Relaxed point defects in Rb5CuLi4Zn3Mg2TeS9 (P1)

Each is one defect in a periodic cell, named by the atoms that it adds and removes. Nearby atoms may have rearranged, and its site needn't be the most stable one. Unless it was free, the lattice is the bulk crystal's, which may come from another functional.

P in place of one S atom (Cu4Li16Mg8PRb20S35Te4Zn12, charge +1), loosely relaxed in r2SCAN+rVV10:
100
Lattice="9.094 -9.0951 -0.001 -0.0086 -0.0101 -13.7016 13.5607 4.4665 -6.8375" pbc="T T T"
S 19.016 -2.745 -19.182
S 15.402 -1.17 -19.033
Rb 16.444 -3.704 -16.994
Rb 12.651 -1.834 -17.03
Rb 8.961 -0.027 -16.982
Rb 14.521 1.652 -17.045
Rb 19.788 -5.465 -16.937
S 11.69 0.821 -15.088
S 17.193 -6.421 -15.026
S 13.537 -4.639 -15
S 9.943 -2.771 -15.039
S 19.038 -2.811 -14.977
S 6.275 -0.888 -14.999
S 15.4 -0.931 -15.013
S 13.56 4.447 -14.967
Cu 9.863 -7.18 -13.774
Li 8.112 -1.895 -13.779
Zn 10.886 -0.996 -13.754
Cu 9.936 1.846 -13.785
Mg 12.574 -6.448 -13.679
Li 15.385 -5.54 -13.691
Li 6.307 -5.397 -13.715
Zn 18.115 -4.63 -13.66
Zn 9.03 -4.543 -13.672
Li 11.71 -3.681 -13.688
Li 20.813 -3.706 -13.653
Mg 14.471 -2.805 -13.703
Li 17.21 -1.928 -13.746
Li 13.556 -0.068 -13.696
Zn 7.124 0.91 -13.702
Zn 16.228 0.876 -13.707
Mg 12.609 2.639 -13.675
Mg 5.373 -2.725 -13.641
Li 4.419 -0.043 -13.634
Zn 1.744 -1.069 -13.545
S 14.454 -7.332 -12.37
S 10.778 -5.453 -12.354
S 7.254 -3.661 -12.381
S 16.326 -3.737 -12.396
S 12.634 -1.864 -12.397
S 19.877 -5.512 -12.345
S 14.459 1.719 -12.341
S 3.58 -1.828 -12.244
Te 9.032 -0.016 -12.135
Te 9.02 -8.958 -12.017
Rb 17.164 -6.303 -10.285
Rb 13.61 -4.698 -10.271
Rb 19.04 -2.837 -10.285
Rb 15.285 -1.108 -10.272
Rb 11.855 0.847 -10.273
Rb 8.105 -6.188 -10.183
Rb 10.014 -2.896 -10.248
Rb 6.244 -0.981 -10.155
Rb 2.816 0.902 -10.152
Rb 4.573 -4.544 -10.148
S 19.889 -5.26 -8.278
S 12.764 -2.119 -8.291
S 10.921 -5.478 -8.162
S 16.337 -3.787 -8.207
S 3.644 -1.832 -8.168
S 9.145 -0.04 -8.18
S 7.244 -3.664 -8.14
S 17.937 -0.017 -8.107
S 5.501 1.726 -8.145
P 14.057 1.545 -7.758
Li 12.584 3.204 -7.09
Cu 14.56 -3.091 -6.969
Li 11.047 -0.99 -7.046
Zn 13.948 -0.657 -6.983
Mg 10.06 1.864 -7.039
Li 12.749 -6.502 -6.927
Zn 20.749 -3.48 -6.859
Cu 5.484 -2.598 -6.902
Mg 10.013 -7.308 -6.812
Zn 15.549 -5.614 -6.849
Zn 6.429 -5.491 -6.847
Li 18.159 -4.561 -6.774
Li 9.111 -4.547 -6.802
Zn 11.78 -3.739 -6.846
Mg 17.167 -1.922 -6.823
Mg 8.199 -1.827 -6.815
Li 1.845 -0.946 -6.822
Zn 4.573 -0.056 -6.793
Li 7.301 0.865 -6.819
Li 16.212 0.79 -6.548
S 12.397 1.058 -6.215
S 8.185 -6.348 -5.498
S 10.107 -2.675 -5.534
S 6.371 -0.897 -5.467
S 2.781 0.831 -5.516
S 8.286 2.649 -5.532
Te 4.567 -4.482 -5.26
Te 13.648 -4.669 -5.21
Rb 9.056 -9.034 -3.434
Rb 7.363 -3.57 -3.367
Rb 3.581 -1.69 -3.374
Rb 10.762 -5.523 -3.299
Rb 5.454 1.629 -3.307
S 8.121 -6.262 -1.38
S 2.512 0.753 -1.251

P in place of one S atom (Cu4Li16Mg8PRb20S35Te4Zn12, atomic moments summing to 0.5 μB), loosely relaxed in r2SCAN+rVV10:
100
Lattice="9.094 -9.0951 -0.001 -0.0086 -0.0101 -13.7016 13.5607 4.4665 -6.8375" pbc="T T T"
S 19.037 -2.825 -19.212
S 15.346 -1.003 -19.129
Rb 12.623 -1.774 -17.084
Rb 9.046 -0.046 -17.057
Rb 14.515 1.63 -17.061
Rb 16.415 -3.673 -17.041
Rb 10.748 3.529 -17.03
S 17.223 -6.41 -15.058
S 13.593 -4.6 -15.005
S 9.978 -2.798 -15.025
S 19.04 -2.839 -15.018
S 6.348 -0.886 -15.024
S 15.422 -0.931 -15.023
S 11.691 0.801 -15.04
S 2.658 0.867 -15.025
S 13.544 4.451 -15.016
Cu 9.991 -7.2 -13.799
Li 8.161 -1.905 -13.777
Li 17.227 -1.945 -13.766
Zn 1.893 -1.052 -13.784
Cu 9.927 1.856 -13.775
Mg 12.667 -6.398 -13.668
Li 6.37 -5.481 -13.696
Li 15.441 -5.521 -13.696
Zn 9.076 -4.587 -13.675
Zn 18.136 -4.633 -13.672
Li 11.755 -3.675 -13.684
Li 20.808 -3.722 -13.675
Mg 14.509 -2.789 -13.685
Mg 5.441 -2.737 -13.673
Zn 10.914 -1.017 -13.723
Li 13.572 -0.065 -13.693
Li 4.511 -0.009 -13.663
Zn 7.186 0.921 -13.726
Zn 16.249 0.88 -13.728
Mg 12.615 2.641 -13.687
S 14.528 -7.308 -12.362
S 7.301 -3.696 -12.389
S 16.362 -3.735 -12.383
S 12.668 -1.868 -12.37
S 14.481 1.734 -12.392
S 10.836 -5.454 -12.34
S 19.894 -5.51 -12.337
S 3.638 -1.802 -12.322
Te 9.153 -9.076 -12.143
Te 9.066 -0.029 -12.113
Rb 11.828 0.854 -10.25
Rb 8.126 -6.268 -10.237
Rb 17.175 -6.307 -10.225
Rb 13.603 -4.585 -10.204
Rb 4.558 -4.546 -10.207
Rb 10.014 -2.868 -10.219
Rb 19.069 -2.915 -10.209
Rb 15.281 -1.081 -10.219
Rb 6.248 -0.976 -10.171
Rb 2.839 0.925 -10.201
S 19.98 -5.481 -8.158
S 10.9 -5.446 -8.182
S 7.193 -3.706 -8.18
S 16.249 -3.741 -8.166
S 12.672 -1.891 -8.203
S 3.633 -1.82 -8.215
S 9.047 -0.064 -8.151
P 14.504 1.715 -8.224
S 5.445 1.752 -8.171
S 18.051 -0.071 -8.118
Li 12.715 -6.455 -6.928
Zn 15.469 -5.567 -6.862
Zn 6.412 -5.527 -6.87
Zn 20.802 -3.659 -6.866
Zn 11.73 -3.64 -6.878
Cu 5.423 -2.648 -6.924
Cu 14.468 -2.639 -6.9
Li 1.835 -0.939 -6.87
Zn 13.645 -0.044 -6.861
Mg 9.994 -7.304 -6.845
Li 9.063 -4.579 -6.828
Li 18.125 -4.616 -6.818
Mg 8.115 -1.869 -6.821
Mg 17.162 -1.911 -6.797
Li 10.907 -0.99 -6.844
Zn 4.537 -0.043 -6.827
Li 7.214 0.867 -6.826
Mg 9.96 1.742 -6.826
Li 12.634 2.624 -6.817
Li 16.271 0.825 -6.673
S 8.164 -6.384 -5.515
S 9.971 -2.784 -5.514
S 6.295 -0.915 -5.488
S 11.823 0.792 -5.531
S 2.756 0.851 -5.547
S 8.131 2.674 -5.504
Te 13.611 -4.58 -5.261
Te 4.561 -4.53 -5.26
Rb 9.102 -9.049 -3.396
Rb 3.615 -1.668 -3.429
Rb 5.461 1.688 -3.363
Rb 10.788 -5.521 -3.328
Rb 7.372 -3.617 -3.343
S 8.171 -6.354 -1.354
